Relaxed structures: amorphous Ge40Se40S20

A learned potential made each cell by melting and quenching, and DFT then relaxed it at 0 K.

A cell of the glass, with its volume free (40 Ge, 20 S and 40 Se atoms), relaxed in r2SCAN+rVV10:
100
Lattice="13.8846 0 0 0 13.8846 0 0 0 13.8846" pbc="T T T"
Ge 3.506 2.837 0.332
Se 10.352 6.426 0.314
S 3.22 5.03 0.415
Se 5.801 2.462 0.622
Ge 9.877 4.112 0.583
S 3.885 13.118 0.599
Se 12.022 3.145 0.684
S 8.979 9.658 0.792
Ge 7.088 10.896 0.809
Se 6.482 6.629 0.936
Se 7.711 13.218 0.983
Se 1.939 10.481 1.417
Ge 0.499 6.59 1.834
Ge 0.317 12.18 1.81
S 12.386 10.886 1.916
S 2.188 2.052 1.976
S 10.744 0.028 2.283
Ge 13.87 9.129 2.284
S 2.606 7.505 2.441
Se 8.78 3.436 2.666
Se 5.914 10.308 2.716
Ge 11.103 1.987 3.382
Se 8.404 7.337 3.543
Ge 10.97 7.851 3.467
Ge 2.761 3.176 3.822
Se 4.66 4.593 3.818
Se 5.283 0.01 3.896
Ge 7.081 12.2 3.879
Se 0.925 13.019 3.93
Ge 2.45 10.942 4.054
Ge 10.004 12.641 4.093
Se 0.702 4.239 4.345
Ge 9.142 5.18 4.274
Ge 3.403 6.608 4.32
S 11.327 5.663 4.602
Se 0.504 9.33 4.694
Se 4.796 8.246 5.198
Se 9.33 0.906 5.252
Ge 12.86 11.273 5.342
Ge 8.414 9.153 5.427
Se 2.994 1.715 5.736
Se 10.901 9.045 5.654
Ge 1.939 5.478 5.988
S 6.127 11.284 5.984
Se 7.998 4.308 6.091
Ge 4.779 13.244 6.104
Ge 5.56 6.583 6.912
Ge 11.457 6.542 6.967
Se 2.844 12.159 6.964
Se 12.591 0.41 7.125
Ge 10.273 0.169 7.317
Ge 2.85 3.556 7.271
Se 11.749 3.88 7.413
Se 7.663 7.949 7.537
Ge 9.052 5.944 7.566
Se 0.596 6.519 7.586
Se 13.802 10.709 7.555
Se 9.459 11.814 7.556
Se 6.195 0.511 7.681
Ge 7.141 12.236 7.777
S 1.197 2.769 8.538
S 4.647 3.715 8.616
Ge 13.799 12.827 8.662
Se 4.219 7.561 8.782
Ge 2.297 13.775 8.839
Ge 13.744 4.551 8.868
Se 9.231 1.192 9.161
Se 10.954 9.417 9.199
Ge 10.343 3.283 9.255
Se 6.152 10.82 9.406
Se 8.63 4.853 9.675
Ge 4.187 5.528 9.888
Se 0.814 8.839 10.263
S 11.573 6.296 10.543
S 12.665 12.595 10.578
Ge 12.396 8.317 10.745
S 11.869 2.816 10.857
S 2.198 5.277 10.912
Se 2.532 12.222 11.025
Ge 9.763 9.767 11.236
Ge 13.153 4.768 11.364
Se 8.047 8.102 11.415
Ge 6.842 11.915 11.378
S 6.053 0.135 11.545
S 5.757 5.098 11.476
Se 9.177 12.055 11.557
Ge 1.794 7.293 11.868
Ge 0.164 11.366 11.951
S 2.728 1.978 12.276
Se 3.811 8.228 12.595
Se 11.584 9.38 12.726
Ge 10.947 1.554 12.834
Se 8.772 2.809 12.882
S 5.825 10.626 12.895
Ge 2.47 13.731 12.877
Ge 4.831 6.162 13.177
S 0.223 7.189 13.398
Ge 8.34 7.691 13.727
Ge 5.786 0.214 13.772
Se 0.207 13.662 13.797

A cell of the glass, with its volume free (40 Ge, 20 S and 40 Se atoms), relaxed in r2SCAN+rVV10:
100
Lattice="14.0125 0 0 0 14.0125 0 0 0 14.0125" pbc="T T T"
S 10.711 7.176 0.012
Se 5.351 12.84 0.024
Ge 9.986 1.62 0.192
S 9.134 3.688 0.426
Se 7.852 9.793 0.52
Se 1.611 13.485 0.633
Se 5.122 2.394 0.68
Ge 8.524 7.509 0.695
S 2.888 5.346 0.774
Se 3.247 9.879 0.792
Se 13.971 7.486 1.108
Se 0.044 2.614 1.538
Se 11.3 10.869 1.773
Ge 4.932 0.292 1.904
Ge 8.526 12.844 2.038
Ge 4.159 4.032 2.068
Ge 12.375 13.184 2.063
Ge 1.45 6.096 2.348
Se 10.307 0.717 2.394
S 11.694 5.102 2.434
Ge 11.175 7.426 2.459
Ge 2.818 13.172 2.699
S 8.794 7.011 2.809
Ge 13.757 4.428 3.066
S 6.77 0.097 3.186
S 5.723 5.178 3.223
Ge 3.153 10.66 3.27
Se 0.618 10.526 3.451
Ge 6.32 11.347 3.525
S 2.757 7.41 3.627
Se 2.928 3.196 3.905
Ge 10.853 10.993 4.048
Se 6.085 8.735 4.302
S 8.799 11.835 4.329
Se 1.494 0.225 4.405
Se 9.462 3.707 4.422
Ge 13.223 8.337 4.444
S 12.063 12.97 4.551
Ge 4.727 4.336 5.037
Ge 0.206 12.318 4.951
Ge 11.342 5.188 5.113
Se 13.352 3.691 5.23
S 11.496 9.513 5.54
Se 5.373 12.182 5.626
Ge 2.332 7.276 5.827
Ge 8.111 8.327 5.823
Se 5.953 2.521 6.01
Ge 8.322 2.805 6.216
S 7.18 6.19 6.243
Ge 5.248 9.911 6.176
Se 8.596 0.442 6.422
Se 0.125 7.455 6.597
Se 3.009 9.402 6.749
Se 3.664 5.543 6.829
Se 0.491 11.656 7.21
Ge 11.186 4.993 7.639
Se 12.298 1.031 7.827
Se 6.816 9.471 7.93
Ge 8.194 5.957 8.147
Ge 10.111 0.137 8.199
Se 10.63 11.848 8.266
Se 8.964 3.687 8.419
Se 10.205 7.125 8.401
Ge 12.83 12.809 8.418
Se 3.537 1.477 8.554
Ge 4.89 3.582 8.926
S 12.992 4.554 8.868
Ge 5.006 7.943 9.045
S 6.622 6.12 9.801
Ge 1.705 2.652 9.979
Se 3.016 4.873 10.128
Ge 1.109 8.433 10.057
Se 9.268 1.067 10.23
Se 13.682 12.986 10.596
Se 12.742 7.939 10.699
Ge 4.483 0.7 10.811
Ge 12.639 5.605 10.808
Se 6.041 2.753 11.052
Se 9.254 8.545 11.116
Ge 0.793 10.876 11.068
Se 7.113 11.826 11.178
Se 5.322 8.967 11.337
S 10.575 4.955 11.42
Ge 7.141 7.557 11.525
S 2.941 11.712 11.462
Ge 8.847 13.332 11.717
S 2.703 1.831 12.029
S 2.148 7.836 12.074
Se 0.313 4.599 12.21
Ge 4.066 3.791 12.256
Ge 8.636 10.438 12.369
S 10.39 11.853 12.417
Se 11.907 1.411 12.83
Se 13.744 10.62 13.222
S 8.141 0.603 13.438
Se 7.046 6.154 13.456
Ge 3.149 12.048 13.63
Ge 12.88 3.451 13.672
Ge 10.852 4.867 13.656
Ge 1.231 8.912 13.741

A cell of the glass, with its volume free (40 Ge, 20 S and 40 Se atoms), relaxed in r2SCAN+rVV10:
100
Lattice="14.0311 0 0 0 14.0311 0 0 0 14.0311" pbc="T T T"
S 11.387 0.546 0.528
Ge 2.085 11.558 0.716
Se 2.543 5.891 0.847
Se 6.394 7.089 0.928
Ge 9.236 0.63 1.12
Ge 4.818 4.926 1.102
Se 12.738 10.797 1.233
S 8.878 12.458 1.278
Ge 10.079 5.623 1.485
Se 10.769 7.87 1.728
Se 11.685 3.93 1.991
Se 5.196 1.628 2.135
Se 4.682 9.987 2.137
Ge 5.356 12.884 2.111
Se 1.435 2.114 2.725
S 8.958 1.839 3.009
Ge 6.097 8.264 3.001
S 8.524 5.554 3.13
S 13.612 6.983 3.055
Se 3.05 12.874 3.219
Ge 13.808 11.359 3.419
S 7.95 9.352 3.531
Se 12.407 13.406 3.451
Ge 9.338 7.61 3.591
Ge 3.378 1.111 3.71
Ge 6.938 1.218 3.768
Ge 12.807 4.991 3.752
S 2.482 5.215 4.329
Se 6.694 13.015 4.262
Ge 0.823 3.685 4.374
S 2.213 8.875 4.5
Ge 1.142 6.955 4.6
S 12.298 10.004 4.748
Se 5.422 6.824 4.769
Se 11.654 2.104 5.531
Se 6.446 2.776 5.519
Ge 12.785 0.033 5.604
S 10.118 7.592 5.669
Ge 11.565 5.891 5.776
Ge 3.964 8.389 5.837
Ge 4.377 1.716 5.974
Se 4.819 10.557 6.11
Se 8.749 10.853 6.335
Se 1.053 0.214 6.356
Ge 1.087 2.574 6.57
Se 13.896 6.601 6.684
Ge 12.6 10.664 6.788
S 11.918 12.784 7.317
Se 4.382 13.737 7.284
Se 8.353 0.402 7.381
Se 3.219 3.27 7.358
S 10.644 4.844 7.493
Ge 6.806 10.3 7.473
Se 0.883 10.673 7.497
Ge 11.667 2.82 7.81
Se 3.135 7.313 7.798
Ge 1.016 8.386 8.02
Se 11.292 9.288 8.227
S 13.891 3.298 8.284
Ge 9.374 12.26 8.332
Ge 6.407 13.839 8.488
S 7.018 8.365 8.563
S 6.706 11.727 9.242
Ge 10.597 1.007 9.314
Se 0.38 7.961 10.247
Se 2.24 0.651 10.26
Ge 12.415 9.308 10.298
S 9.3 2.6 10.449
S 4.161 9.456 10.483
Se 5.905 0.814 10.635
Se 12.193 4.768 10.75
Ge 6.129 8.266 10.676
Ge 0.331 2.251 10.751
Se 12.476 0.689 11.068
Se 1.894 4.99 11.07
Ge 3.872 2.864 11.181
S 12.73 11.283 11.173
Ge 8.13 1.08 11.533
Se 10.51 8.373 11.474
Ge 1.042 11.409 11.493
Se 9.137 13.012 11.642
Ge 11.266 6.328 12.301
Ge 13.934 4.735 12.402
Ge 3.487 8.681 12.447
Ge 2.588 0.132 12.578
Se 5.286 4.929 12.584
Ge 3.265 6.208 12.67
Ge 11.564 2.312 12.785
Se 7.353 10.005 12.935
Se 3.93 12.307 13.105
Se 1.383 9.468 13.244
S 3.458 2.035 13.307
Se 9.373 5.241 13.296
S 13.942 2.771 13.428
Ge 7.255 12.509 13.39
Se 0.575 13.18 13.473
Se 13.203 6.615 13.653
Se 7.733 1.872 13.766
Ge 5.415 9.14 14.003
Ge 11.062 12.089 13.97

A cell of the glass, with its volume free (40 Ge, 20 S and 40 Se atoms), relaxed in r2SCAN+rVV10:
100
Lattice="13.9188 0 0 0 13.9188 0 0 0 13.9188" pbc="T T T"
Ge 1.542 6.693 0.083
Se 7.42 1.298 0.156
Ge 9.723 1.131 0.412
Ge 12.97 6.727 0.364
Ge 8.837 8.495 0.369
Se 5.232 8.114 1
S 5.991 11.604 1.119
Se 13.294 1.319 1.166
S 5.102 4.279 1.248
Ge 10.214 4.338 1.405
Ge 6.398 6.06 1.355
Se 12.892 4.598 1.493
Ge 11.089 8.005 1.5
Ge 1.658 0.828 1.843
Ge 3.063 7.492 1.839
S 1.871 9.357 2.036
Ge 3.229 11.285 2.258
S 11.809 9.916 2.442
Se 10.372 1.853 2.613
S 2.142 2.762 2.931
S 9.003 12.603 2.883
Ge 7.087 11.435 3.065
Se 1.416 12.943 3.271
Ge 4.723 4.575 3.507
Se 8.042 9.318 3.45
Se 6.642 1.747 3.593
Ge 4.59 13.819 3.574
Se 6.865 6.008 3.746
S 3.126 6.229 3.693
Se 10.522 6.949 3.709
Ge 8.726 0.624 3.897
Ge 5.826 8.369 4.074
Ge 11.988 8.812 4.395
Ge 11.336 4.522 4.521
Se 0.133 7.92 4.784
Se 5.793 12.111 4.907
Ge 1.874 2.272 5.13
Se 13.601 1.465 5.63
Ge 5.465 2.874 5.589
S 9.989 0.323 5.707
Se 9.074 4.108 5.715
Se 3.727 0.897 5.816
Se 11.264 10.437 5.969
Se 2.365 4.381 6.158
Se 3.044 8.673 6.155
S 1.072 11.686 6.22
Se 12.631 5.245 6.606
S 9.571 7.315 6.772
Se 6.66 8.951 6.762
Ge 9.385 2.112 6.898
Ge 0.755 9.375 6.854
Ge 12.895 2.997 7.374
Se 7.238 1.232 7.564
Se 5.827 5.339 7.678
Ge 10.53 9.059 7.735
Ge 4.487 9.601 7.7
Ge 10.522 5.806 8.298
Ge 0.574 12.252 8.271
Se 12.182 12.731 8.262
Se 4.79 11.811 8.444
Ge 2.223 3.969 8.501
Se 10.992 2.239 8.636
Ge 6.424 7.43 8.596
Se 12.135 7.796 9.019
Se 9.228 10.601 9.004
S 0.354 2.922 9.138
S 2.076 6.074 9.192
Se 1.94 13.882 9.371
S 3.864 2.799 9.523
S 4.716 8.413 9.611
Se 1.264 10.361 9.659
Ge 5.493 4.333 9.805
Ge 7.339 1.407 9.925
Se 8.242 6.985 10.083
Ge 3.028 11.901 10.07
S 7.442 3.541 10.578
Ge 11.62 12.525 10.616
Ge 8.549 9.228 10.817
Se 9.245 0.331 10.874
Se 5.61 0.242 10.986
Se 12.939 0.626 11.304
Ge 2.85 6.03 11.283
S 5.065 5.738 11.473
Ge 12.459 8.421 11.488
Se 6.63 10.004 11.875
S 3.841 11.62 12.142
S 12.271 6.197 12.197
Se 2.228 8.109 12.192
S 10.197 9.126 12.331
Ge 7.463 13.418 12.416
Se 1.989 4.561 12.945
Se 10.506 3.052 13.117
Ge 13.135 3.203 13.232
Ge 12.916 13.552 13.405
Se 0.179 11.547 13.522
Ge 7.863 11.182 13.68
Se 8.249 6.011 13.828
S 2.793 0.604 13.884
Ge 2.511 12.23 13.884
Se 10.675 12.897 13.914

A cell of the glass, with its volume free (40 Ge, 20 S and 40 Se atoms), relaxed in r2SCAN+rVV10:
100
Lattice="14.0747 0 0 0 14.0747 0 0 0 14.0747" pbc="T T T"
Se 10.853 5.825 0.013
Se 7.475 1.149 0.223
Ge 1.891 8.483 0.197
Se 1.778 2.224 0.306
Se 4.569 7.454 0.465
Ge 13.517 2.786 0.625
Se 11.759 1.208 0.654
Ge 9.145 2.94 0.694
S 1.115 6.326 0.746
Se 10.977 11.688 0.816
Ge 3.753 11.241 0.861
Se 8.626 8.795 1.113
Se 0.541 12.504 1.174
S 4.217 13.643 1.286
Ge 2.065 0.163 1.459
Ge 9.149 6.545 1.543
Se 7.302 5.026 1.579
Ge 12.754 8.282 1.758
Ge 10.644 9.664 1.966
Ge 12.075 5.921 2.076
Se 13.471 4.086 2.663
Ge 10.565 12.834 2.927
Se 0.253 9.576 2.993
Ge 11.964 1.076 3.146
Se 8.078 13.099 3.118
S 10.291 6.193 3.447
Ge 0.004 12.844 3.593
Se 1.721 0.697 3.743
Se 9.836 2.127 3.811
S 6.854 9.611 3.903
Ge 4.262 13.987 3.933
S 2.933 7.256 4.241
Se 10.539 10.603 4.277
Ge 8.163 11.278 4.534
S 6.809 6.231 4.742
S 3.985 11.875 4.727
Ge 1.039 8.299 4.839
Ge 1.757 11.728 5.067
Se 13.386 6.727 5.292
Se 1.626 3.763 5.625
Ge 6.87 8.242 5.648
S 5.516 3.229 5.748
Ge 10.436 1.259 5.911
Ge 3.827 6.93 6.293
S 10.849 13.113 6.271
S 12.521 2.01 6.416
Ge 5.648 5.287 6.419
Se 1.35 9.867 6.55
S 1 13.368 6.498
Ge 3.508 2.407 6.691
S 8.869 8.25 6.731
Se 7.399 11.723 6.735
Ge 0.687 5.451 6.835
S 5.078 8.733 6.896
Se 10.046 4.622 6.973
S 8.673 1.378 7.297
Ge 9.007 13.251 7.529
Ge 11.346 6.606 7.669
Ge 11.746 3.368 7.993
Se 2.205 6.833 8.019
Se 4.557 13.809 8.112
Ge 2.167 13.65 8.319
S 13.259 5.052 8.557
Se 6.495 5.688 8.705
Ge 8.035 7.517 8.689
Se 0.997 1.563 8.898
Se 11.35 9.806 8.912
Se 3.814 3.495 8.956
Ge 12.948 0.229 9.507
S 7.382 9.455 9.641
Se 1.899 11.73 9.684
Ge 4.701 1.463 9.782
Se 9.103 12.892 9.883
Se 11.449 2.224 9.991
Se 9.911 6.514 9.98
Ge 9.343 10.557 9.961
Se 6.989 1.612 10.282
Se 0.484 8.751 10.39
Se 4.289 8.849 10.787
Ge 11.094 8.434 10.879
Ge 4.05 12.159 11.11
Se 2.23 5.603 11.349
Ge 1.579 1.997 11.425
S 3.625 0.637 11.582
Ge 2.312 7.982 11.784
Ge 0.372 11.885 11.814
Se 13.874 0.251 11.941
Ge 13.183 7.752 12.031
S 9.878 9.897 12.048
Se 7.349 7.217 12.342
Se 8.967 3.827 12.434
Ge 7.017 2.542 12.471
Se 13.089 3.843 12.619
Se 5.02 3.862 12.812
Ge 0.414 5.737 12.81
Ge 5.578 8.802 12.816
S 2.557 11.599 12.847
Se 5.986 10.977 13.601
Ge 6.081 5.761 13.712
S 13.455 9.186 13.812

A cell of the glass, with its volume free (40 Ge, 20 S and 40 Se atoms), relaxed in r2SCAN+rVV10:
100
Lattice="13.9628 0 0 0 13.9628 0 0 0 13.9628" pbc="T T T"
Ge 8.064 4.041 0.296
Se 11.853 8.841 0.299
Se 12.508 2.716 0.416
Se 2.768 9.874 0.988
Se 3.863 13.563 1.025
S 3.506 5.993 1.062
Se 7.305 6.172 1.054
Ge 4.637 11.303 1.219
Ge 9.244 1.082 1.854
Se 9.622 11.09 1.922
Se 13.633 11.606 1.889
S 9.231 3.302 2.072
Ge 1.955 2.772 2.193
Ge 5.29 5.69 2.324
S 0.691 4.555 2.41
Se 0.53 7.647 2.352
Ge 11.807 10.194 2.362
Se 7.206 0.118 2.593
Ge 12.525 1.948 2.648
S 11.053 0.237 2.819
Ge 7.218 8.616 2.825
Se 0.645 0.847 2.969
Ge 1.385 9.929 3.211
Se 10.96 6.214 3.261
Se 5.816 10.816 3.271
Se 5.574 3.602 3.413
Ge 3.621 2.282 3.901
Ge 1.901 5.904 3.897
Ge 4.498 13.725 4.004
Ge 12.872 7.399 4.089
Se 5.528 7.246 4.219
Ge 3.962 9.239 4.205
S 12.191 9.534 4.467
S 2.543 12.504 4.578
Se 12.347 3.258 4.67
Se 8.747 8.931 4.76
Ge 7.828 13.874 4.874
Ge 9.585 6.725 5.144
Se 9.378 12.059 5.105
S 8.014 5.138 5.247
S 2.347 3.206 5.619
Ge 0.3 2.266 5.71
Se 8.959 1.744 5.758
Se 0.171 6.418 5.76
Se 5.872 13.33 6.056
Se 13.653 13.943 6.225
Se 4.397 9.793 6.568
Ge 2.785 11.522 6.562
Ge 10.309 13.895 6.761
Ge 8.097 10.723 6.918
Se 10.877 6.58 7.119
Se 0.67 10.545 7.178
Ge 7.121 5.513 7.284
Se 4.962 4.682 7.458
Se 7.091 7.776 7.976
Se 2.994 13.466 7.953
Se 0.05 2.97 8.117
S 10.042 10.02 8.098
S 8.578 13.054 8.304
Ge 13.053 0.776 8.393
Ge 9.418 7.926 8.435
Ge 6.429 0.156 8.678
Ge 1.853 5.441 8.719
Se 8.36 4.121 8.839
S 11.009 1.51 9.021
Se 2.812 7.658 9.334
Ge 0.689 11.149 9.447
S 5.983 11.984 9.681
Ge 5.647 3.786 9.775
Ge 3.873 12.517 9.928
Ge 1.895 2.024 9.979
Se 13.698 5.786 10.151
Se 13.818 13.304 10.168
Ge 9.785 13.859 10.168
Se 13.25 9.488 10.444
S 9.773 7.255 10.547
S 2.88 4.11 10.575
Se 7.907 1.414 10.715
Ge 0.973 7.703 10.738
S 2.562 10.859 10.664
Ge 10.981 11.599 10.659
Ge 8.352 5.533 10.816
Se 6.077 5.855 11.18
S 3.835 0.265 11.395
S 0.01 2.354 11.413
Se 8.984 10.57 11.832
Ge 1.052 4.373 12.306
Se 9.643 4.466 12.545
Ge 7.243 0.9 12.939
Se 11.958 12.338 12.927
Ge 5.216 13.391 13.024
Se 1.343 7.454 13.059
S 5.717 11.193 13.211
Ge 13.785 10.516 13.441
Ge 0.308 1.107 13.464
Ge 3.783 7.809 13.534
S 9.279 0.403 13.686
S 6.307 2.764 13.745
Ge 10.348 10.735 13.662
Se 2.487 2.427 13.868
